Relaxed structures: amorphous Zn49Zr28Ga16Sn7 oxide

A learned potential made each cell by melting and quenching, and DFT then relaxed it at 0 K.

A cell of the glass, with its volume free (Ga6O59Sn3Zn20Zr12), relaxed in r2SCAN+rVV10:
100
Lattice="10.6733 0 0 0 10.6733 0 0 0 10.6733" pbc="T T T"
Zn 8.128 9.773 0.038
Zr 6.416 3.8 0.105
O 2.448 2.144 0.349
O 4.331 4.035 0.423
O 1.758 5.122 0.414
O 3.525 10.196 0.45
Ga 0.164 8.565 0.625
Zr 8.532 6.272 0.824
Zr 5.492 0.253 1.075
Zn 0.651 1.351 1.084
O 10.156 3.076 1.083
Zn 5.42 7.727 1.085
Zn 2.959 6.379 1.186
O 9.065 8.547 1.311
O 5.904 2.303 1.498
O 7.599 0.261 1.577
O 1.465 7.697 1.743
O 0.617 10.19 1.695
Zn 0.644 4.429 1.805
O 7.653 4.383 1.753
Zr 8.229 2.173 2.016
Zr 3.721 2.836 2.048
Zn 2.501 9.702 1.954
O 7.13 6.991 2.056
O 10.019 5.848 2.35
O 5.512 9.301 2.338
O 4.419 6.538 2.42
O 3.98 0.967 2.552
Zn 7.37 8.779 2.748
O 9.892 1.416 2.981
Zn 5.989 5.419 2.968
O 1.89 3.472 3.056
Zn 9.825 10.149 3.082
O 4.707 3.877 3.512
Sn 0.656 7.13 3.527
O 2.876 9.287 3.814
O 7.492 2.507 3.863
Zn 8.76 5.185 3.938
Zn 4.591 10.112 3.923
Zn 0.409 2.524 4.024
Zn 3.865 7.511 4.02
O 8.332 9.542 4.165
O 2.283 6.377 4.353
O 0.213 8.921 4.366
Zn 5.577 2.398 4.53
Zn 3.089 4.532 4.544
O 7.044 5.676 4.593
O 5.785 0.517 4.814
Zn 1.558 10.247 4.777
O 10.039 6.45 4.907
O 9.668 3.623 5.019
O 5.317 8.34 5.055
O 1.258 1.325 5.309
Ga 8.292 2.447 5.552
Zn 9.489 8.186 5.71
Zr 7.099 10.041 5.735
O 3.832 2.721 5.879
O 4.399 5.499 6.005
Zn 10.602 4.986 6.137
Zr 6.2 6.817 6.053
O 1.708 4.337 6.16
O 8.468 0.794 6.417
O 6.603 2.685 6.432
O 7.671 8.145 6.393
Zr 2.054 2.422 6.833
Zn 2.746 5.934 6.942
Zr 5.047 3.781 7.214
O 10.302 8.69 7.43
O 6.604 5.283 7.477
O 9.601 5.815 7.525
O 6.256 10.502 7.579
O 1.616 0.699 7.929
O 8.82 2.989 7.927
O 5.436 7.579 7.973
Ga 8.205 4.798 8.132
O 1.704 6.894 8.141
Zr 7.237 1.447 8.406
O 3.495 2.549 8.413
Ga 10.573 7.11 8.418
O 3.685 9.65 8.427
Zr 10.557 10.415 8.493
O 3.877 5.074 8.594
O 0.959 3.527 8.73
Ga 5.492 9.279 8.721
O 6.127 3.201 8.881
O 8.548 10.584 9.027
Zn 2.635 8.214 9.192
Ga 5.07 6.356 9.279
Zr 3.241 0.632 9.456
Sn 9.869 3.033 9.735
O 5.287 0.884 9.764
Sn 2.664 3.898 9.819
O 0.991 9.288 9.764
O 10.591 1.181 9.956
O 8.659 4.75 9.951
O 10.015 7.135 10.183
O 7.941 2.261 10.424
O 6.436 5.895 10.431
O 3.912 7.323 10.401
O 6.251 9.136 10.426

A cell of the glass, with its volume free (Ga6O57Sn3Zn20Zr11), relaxed in r2SCAN+rVV10:
97
Lattice="10.6079 0 0 0 10.6079 0 0 0 10.6079" pbc="T T T"
Zn 5.87 0.97 0.129
O 9.546 2.543 0.147
O 2.266 5.559 0.089
O 0.107 10.256 0.054
O 8.005 7.906 0.233
O 0.264 7.435 0.355
O 3.934 0.471 0.533
Zn 0.627 1.367 0.541
O 9.1 5.214 0.477
O 2.996 8.457 0.639
Zn 8.831 9.728 0.606
Zn 3.145 2.164 0.792
O 6.378 2.74 0.888
Zr 6.006 7.535 0.943
O 7.189 0.169 1.325
Ga 10.051 3.904 1.307
Zn 8.138 1.895 1.522
Sn 2.883 5.213 1.932
O 4.546 6.291 1.901
O 3.689 3.406 2.106
Zn 0.353 7.977 2.126
O 5.216 9.068 2.118
Zr 3.271 9.824 2.063
O 0.971 4.247 2.223
Zn 8.371 5.699 2.189
O 1.752 1.036 2.256
O 9.429 9.317 2.477
Zn 5.637 3.08 2.629
O 8.748 3.875 2.725
O 7.125 7.002 2.707
O 9.756 1.508 2.785
Ga 6.285 10.581 2.948
O 1.61 9.112 3.046
O 9.866 6.649 3.153
Zn 1.455 2.663 3.295
O 4.489 0.553 3.425
O 6.975 1.778 3.595
Zn 5.516 6.282 3.64
Zr 0.142 10.534 3.652
O 2.427 5.546 3.894
Sn 8.544 8.084 3.886
O 5.337 4.344 4.066
Zn 0.376 5.309 4.124
O 7.033 9.48 4.219
Zr 8.713 2.615 4.373
O 0.138 3.376 4.832
Ga 3.565 4.38 4.776
O 4.671 7.442 4.841
O 2.688 2.781 4.856
O 9.942 9.073 4.953
O 1.692 0.387 5.166
Zr 3.767 1.04 5.222
O 9.71 1.134 5.399
O 7.529 7.209 5.427
O 7.846 4.019 5.764
O 10.162 5.972 5.788
Zr 5.923 8.737 5.842
Zn 5.962 3.812 5.946
O 4.114 9.848 6.096
O 5.131 2.094 6.34
O 2.191 7.475 6.259
Zr 0.842 2.191 6.434
O 4.265 4.9 6.394
Ga 3.886 6.727 6.447
Zn 9.096 10.056 6.392
Zr 8.475 5.835 6.67
Zr 1.996 9.431 6.726
O 7.238 9.971 6.944
Zn 1.038 6.019 6.98
O 2.646 1.354 7.291
O 5.404 7.447 7.318
O 0.22 10.008 7.344
O 1.5 4.095 7.373
Ga 4.268 1.926 8.016
O 10.183 2.047 8.004
Zn 7.127 0.946 8.141
O 8.212 7.298 8.109
O 9.184 4.914 8.442
O 3.202 6.223 8.511
O 0.422 6.948 8.544
O 2.621 9.111 8.593
O 7.28 2.805 8.676
Zn 7.276 8.849 8.826
Zn 10.153 0.187 8.934
O 5.279 0.661 8.876
Ga 9.069 3.161 8.974
Zn 5.1 6.645 8.987
O 4.314 3.408 9.12
Sn 2.519 4.299 9.086
O 8.245 10.473 9.368
Zn 4.1 9.79 9.577
Zr 9.338 6.684 9.734
Zr 1.925 7.532 9.801
O 5.557 8.525 9.816
Zn 6.19 3.906 9.943
O 1.757 2.795 10.228
O 6.128 5.779 10.287

A cell of the glass, with its volume free (Ga8O60Sn3Zn20Zr11), relaxed in r2SCAN+rVV10:
102
Lattice="10.6865 0 0 0 10.6865 0 0 0 10.6865" pbc="T T T"
O 8.816 2.89 0.184
O 0.812 5.543 0.42
O 8.458 9.503 0.378
Zn 5.379 4.957 0.604
O 0.1 0.139 0.728
O 4.091 3.431 0.66
Zr 6.349 9.872 0.741
O 4.983 0.648 0.829
O 4.552 8.455 0.841
Zr 8.729 0.976 0.852
Zr 10.456 3.868 0.957
Zn 2.305 6.491 1.06
Zn 2.82 9.383 1.074
Sn 10.264 8.767 1.225
Zn 7.482 6.91 1.389
O 1.425 2.944 1.693
O 2.623 0.49 1.838
O 1.415 8.149 1.806
O 9.219 7.248 2.072
O 7.367 0.455 2.215
O 9.782 1.987 2.271
Zn 3.058 3.926 2.304
O 6.243 5.671 2.315
O 3.454 5.819 2.447
O 6.553 8.531 2.387
Ga 4.295 0.995 2.491
Zr 0.936 1.157 2.836
O 9.905 4.636 2.785
Zr 4.774 7.298 2.777
O 10.601 9.879 3.112
O 5.14 2.498 3.173
O 3.355 8.563 3.416
Ga 9.629 6.282 3.612
Zn 6.905 1.637 3.814
O 5.088 10.57 3.779
Zn 9.437 3.045 3.872
O 2.597 3.31 4.094
Zn 6.716 4.934 4.143
Zr 1.466 8.706 4.11
O 2.133 0.148 4.377
O 0.473 6.938 4.439
Zr 6.738 9.332 4.399
O 7.725 3.218 4.643
O 5.568 7.443 4.646
O 0.136 1.879 4.658
Ga 4.292 3.111 4.737
O 8.488 8.404 4.689
O 8.398 5.779 4.942
Zn 9.497 10.12 4.895
O 7.783 0.303 4.962
Zn 1.251 3.429 5.407
O 5.378 4.362 5.49
Zr 3.823 10.332 5.488
O 4.22 1.66 5.866
O 2.719 8.487 5.88
O 0.361 9.561 5.92
Zn 4.222 7.101 5.972
Zn 1.03 0.733 6.163
Zn 8.673 4.155 6.197
Zn 0.951 6.156 6.17
Zn 8.509 7.302 6.185
O 2.87 5.674 6.262
O 5.642 9.615 6.278
O 10.612 4.475 6.43
O 1.455 2.402 7.118
Zn 5.869 3.283 7.073
O 2.788 10.63 7.255
Zn 3.318 1.911 7.617
O 7.384 4.467 7.703
O 0.522 7.177 7.758
Zr 1.638 8.954 7.8
O 8.163 10.008 7.823
Ga 6.372 10.404 7.821
Zn 9.296 0.769 7.86
O 9.203 2.612 7.907
O 5.306 6.574 7.877
O 8.313 7.196 7.998
O 5.863 1.497 8.051
Zr 3.419 5.41 8.149
Ga 0.255 3.493 8.157
O 4.312 3.62 8.313
O 3.115 7.641 8.396
O 0.269 10.611 8.412
Ga 6.98 6.1 8.523
O 1.634 4.754 8.78
Zn 8.851 8.731 9.095
Ga 8.193 3.581 9.253
O 5.79 9.413 9.35
O 9.71 4.769 9.413
Ga 0.187 6.244 9.388
O 3.183 1.604 9.589
Sn 4.719 7.723 9.603
Sn 1.411 0.675 9.905
O 0.656 2.574 9.891
O 2.208 9.539 9.878
Zr 5.294 2.096 10.007
O 6.479 3.751 10.084
O 10.314 7.916 10.084
Zn 2.478 3.455 10.249
O 7.099 0.926 10.279
O 3.829 6.01 10.306
O 6.575 6.717 10.292

A cell of the glass, with its volume free (Ga6O59Sn3Zn20Zr12), relaxed in r2SCAN+rVV10:
100
Lattice="10.5835 0 0 0 10.5835 0 0 0 10.5835" pbc="T T T"
O 5.279 4.775 0.139
O 4.668 7.647 0.099
O 9.589 8.243 0.076
O 9.429 1.773 0.305
O 1.24 3.464 0.283
Zn 6.429 8.635 0.412
Zn 1.214 1.529 0.54
O 0.459 10.207 0.536
Zr 3.474 3.976 0.657
O 7.244 6.825 0.67
Ga 6.328 2.134 0.807
Zr 8.948 10.465 0.835
O 2.768 5.876 0.929
O 10.021 5.381 1.088
O 5.284 10.245 1.073
O 7.583 3.561 1.182
O 4.65 2.426 1.51
Zn 6.564 5.198 1.622
O 2.671 8.84 1.606
Zr 9.076 7.045 1.719
Ga 3.701 7.259 1.815
O 7.294 0.969 1.868
Zn 0.89 4.411 2.099
Ga 1.143 9.685 2.24
O 7.982 9.048 2.255
O 1.9 1.073 2.36
O 5.256 8.119 2.599
Zn 8.359 2.37 2.731
O 2.75 3.671 2.737
O 9.836 0.301 2.828
O 10.438 8.182 2.852
Zr 6.084 9.976 2.941
O 10.223 3.003 2.974
O 5.312 5.442 3.032
Sn 3.655 1.847 3.234
O 8.545 5.981 3.457
O 3.147 6.932 3.659
O 4.345 10.531 3.843
O 0.767 5.369 3.933
Zr 0.538 1.42 4.101
Zn 1.094 7.289 4.111
O 1.296 9.858 4.096
Zn 2.777 5.014 4.171
Zr 8.921 9.526 4.175
O 5.266 2.438 4.329
Zn 6.065 4.196 4.292
Sn 5.228 7.102 4.314
O 7.38 0.314 4.38
O 7.8 3.227 4.437
Zr 9.607 4.417 4.564
O 6.87 8.397 4.631
O 2.486 1.514 4.899
Zr 2.96 9.621 5.201
Zn 8.039 6.664 5.307
O 10.574 2.853 5.544
O 6.163 5.803 5.547
O 9.988 0.33 5.575
Zr 6.693 1.668 5.781
O 4.409 8.247 5.76
O 9.086 8.33 5.783
O 3.358 4.503 5.879
O 1.482 7.996 5.881
Zn 3.169 2.641 6.342
O 9.084 5.303 6.278
Zn 7.163 8.706 6.674
Zn 0.017 9.215 6.714
Zn 4.665 5.422 6.848
O 5.008 2.1 6.978
O 8.114 2.394 7.029
O 2.901 10.146 7.024
O 6.875 10.56 7.051
Zn 1.172 6.72 7.226
Zr 10.138 1.787 7.26
O 1.615 2.244 7.522
Zn 8.13 4.297 7.643
Zn 4.046 8.535 7.704
O 6.07 4.555 8.051
O 7.115 7.528 8.224
O 10.424 7.87 8.188
O 4.344 6.67 8.289
O 0.134 10.568 8.301
Zn 2.203 0.633 8.399
Ga 5.151 3.027 8.562
O 10.004 3.307 8.639
O 1.526 5.607 8.608
Zn 1.549 3.753 8.743
Ga 6.407 0.16 8.817
O 4.881 9.752 8.944
Zn 8.899 7.083 9.002
O 3.525 3.443 9.279
O 8.242 5.215 9.41
Zr 6.067 6.199 9.412
O 2.282 8.57 9.417
O 6.235 1.886 9.565
Zn 2.771 6.633 9.635
Ga 0.442 9.023 9.557
O 7.577 9.968 10.014
O 2.796 0.797 10.175
Zr 9.404 3.798 10.505
Sn 3.668 9.636 10.575

A cell of the glass, with its volume free (Ga6O57Sn3Zn20Zr11), relaxed in r2SCAN+rVV10:
97
Lattice="10.6514 0 0 0 10.6514 0 0 0 10.6514" pbc="T T T"
Zn 9.652 1.248 0.108
Zn 2.072 1.364 0.141
Zn 6.718 0.205 0.305
Zn 5.601 3.354 0.32
O 9.717 7.384 0.337
O 9.947 4.652 0.679
O 0.54 0.458 0.877
O 7.306 8.102 0.879
Ga 8.989 8.967 0.879
O 4.522 8.071 1.003
Zn 8.328 3.731 1.245
O 2.011 3.903 1.265
Zn 3.889 10.107 1.252
O 1.646 6.63 1.466
O 8.379 1.881 1.64
O 7.442 5.401 1.721
O 5.722 10.479 1.877
O 2.816 1.309 2.095
O 5.383 2.888 2.192
Zr 0.522 5.043 2.234
O 4.095 5.218 2.284
Zr 3.39 7.138 2.395
Zn 6.32 8.636 2.431
O 2.607 9.167 2.526
O 9.788 9.494 2.467
Zn 5.958 4.831 2.706
Zr 1.156 10.524 2.706
Zr 3.292 3.226 2.768
Zn 5.786 1.235 3.165
O 9.699 3.821 3.484
Sn 8.846 2.024 3.575
O 1.62 3.987 3.735
O 4.968 8.128 3.747
O 10.624 1.158 3.933
O 0.151 6.146 3.932
O 7.655 8.045 4.036
O 7.927 0.292 4.14
O 2.901 6.668 4.365
Zr 9.148 9.287 4.442
O 0.638 9.303 4.485
O 5.96 5.364 4.568
O 3.993 3.307 4.667
O 7.377 2.754 4.816
O 2.557 0.364 4.894
O 5.266 0.503 4.885
Ga 6.29 7.224 4.953
Zn 3.929 5.184 5.117
Zr 1.172 7.394 5.181
Zr 0.242 4.324 5.253
Zr 4.087 9.41 5.351
Zn 3.87 1.699 5.7
Ga 7.196 4.416 5.739
Zr 0.759 0.57 5.827
Zn 6.974 0.983 5.774
O 9.876 7.736 5.994
O 9.047 4.715 6.133
O 0.788 2.614 6.268
O 5.466 8.257 6.284
O 9.617 10.345 6.265
O 2.504 8.465 6.417
O 1.138 5.738 6.452
O 7.048 6.265 6.547
O 4.079 5.447 7.087
Sn 8.884 6.525 7.236
O 4.097 10.358 7.19
O 6.438 3.656 7.368
O 7.217 0.894 7.64
O 3.832 2.329 7.569
Zn 5.432 6.872 7.673
Zn 10.244 9.135 7.743
O 1.351 0.261 7.756
Zn 1.876 2.192 7.867
Zn 2.456 6.398 7.874
Ga 4.661 3.925 7.954
O 8.603 8.237 8.31
Zr 2.722 9.422 8.426
Zn 7.592 9.808 8.505
Zn 4.929 0.685 8.647
Sn 7.529 2.607 8.741
O 3.837 7.713 8.84
O 1.023 8.329 8.788
O 9.179 5.53 8.89
O 9.439 2.411 9.203
O 1.501 5.529 9.351
O 6.368 6.645 9.413
Zn 10.451 4.125 9.464
O 5.895 9.697 9.468
O 1.539 2.813 9.601
O 4.293 4.176 9.771
O 6.036 1.754 9.88
O 3.282 10.634 10.05
Ga 5.363 8.04 10.06
O 7.285 4.052 10.173
Ga 2.525 4.298 10.219
Zn 0.819 7.123 10.326
O 8.533 10.355 10.355
Zr 8.012 6.219 10.589

A cell of the glass, with its volume free (Ga8O61Sn2Zn21Zr12), relaxed in r2SCAN+rVV10:
104
Lattice="10.9053 0 0 0 10.9053 0 0 0 10.9053" pbc="T T T"
O 1.37 3.985 0.051
O 8.747 9.265 0.323
Zn 3.079 3.075 0.368
Ga 0.339 5.47 0.429
O 2.05 9.368 0.418
O 7.308 3.328 0.729
O 4.308 4.465 0.897
O 6.109 8.467 0.921
Zn 8.565 1.786 0.988
O 9.693 4.544 0.959
Zr 4.205 9.074 0.968
O 10.555 1.595 1.053
Zn 1.168 0.147 1.344
O 7.917 6.406 1.521
O 0.655 6.485 1.918
Zn 1.177 8.294 1.975
Zn 9.082 9.815 2.249
O 4.666 10.593 2.277
O 8.194 0.734 2.531
O 5.142 6.506 2.467
O 3.072 8.193 2.455
O 0.084 9.728 2.539
Zn 6.452 0.067 2.621
Zn 0.332 2.477 2.728
Sn 5.147 4.467 2.748
Ga 6.758 7.429 2.666
Zr 8.534 4.804 2.841
O 1.624 0.975 3.142
O 7.457 9.092 3.11
O 4.083 2.775 3.329
O 1.468 3.942 3.257
Zn 3.558 0.862 3.369
O 6.879 3.796 3.378
O 9.488 2.946 3.479
Ga 0.725 5.595 3.525
O 7.479 6.328 4.064
Zr 3.667 7.227 4.077
O 9.94 5.484 4.172
O 4.043 5.169 4.329
Zn 0.563 10.661 4.276
Ga 2.876 3.714 4.449
Zr 8.614 1.552 4.644
O 6.685 0.584 4.679
O 1.782 6.495 4.669
O 5.446 7.984 4.747
Zn 6.552 9.591 4.768
O 9.582 10.744 4.865
O 4.137 0.453 5.201
O 2.888 8.694 5.318
Sn 6.781 6.882 5.842
Zn 9.754 5.875 6.026
O 2.256 3.435 6.127
Zn 1.331 7.742 6.104
O 1.194 10.578 6.134
Zr 5.616 1.555 6.23
O 7.592 2.363 6.252
O 7.523 8.718 6.264
Zn 9.483 9.443 6.325
O 10.355 7.739 6.481
O 10.041 2.036 6.614
Zr 3.177 10.24 6.58
O 5.035 3.445 6.678
O 7.987 5.617 6.802
Zn 0.372 3.476 6.898
O 5.409 6.366 7.245
O 0.249 5.324 7.423
O 4.908 9.263 7.414
Zn 0.479 0.749 7.498
Zn 6.43 4.585 7.506
O 3.854 1.178 7.598
Ga 6.807 9.757 7.698
O 6.434 0.69 7.828
O 2.527 7.531 7.814
O 8.65 10.504 7.78
Zr 3.394 3.163 7.876
Zr 8.473 1.738 8.113
Ga 4.427 7.637 8.166
O 1.484 2.497 8.42
Zn 10.228 6.964 8.406
Zn 1.855 5.682 8.469
O 2.405 10.26 8.62
O 7.125 3.348 8.806
O 3.554 4.905 8.986
O 10.769 8.805 8.984
O 10.379 0.808 9.157
O 6.91 8.752 9.219
O 9.585 3.272 9.321
Zr 1.69 8.535 9.52
Ga 3.449 0.641 9.569
Zn 9.462 10.079 9.628
O 4.295 2.386 9.807
O 9.032 6.364 9.77
O 0.966 6.578 9.99
O 6.429 5.798 10.103
O 4.011 7.488 10.072
O 7.654 0.993 10.239
Zr 0.331 2.379 10.188
Zn 6.148 2.345 10.251
Zr 8.191 4.502 10.252
Ga 4.609 5.678 10.396
O 4.665 10.433 10.4
Zn 6.621 10.301 10.472
Zr 7.677 7.583 10.687
O 2.171 1.284 10.897
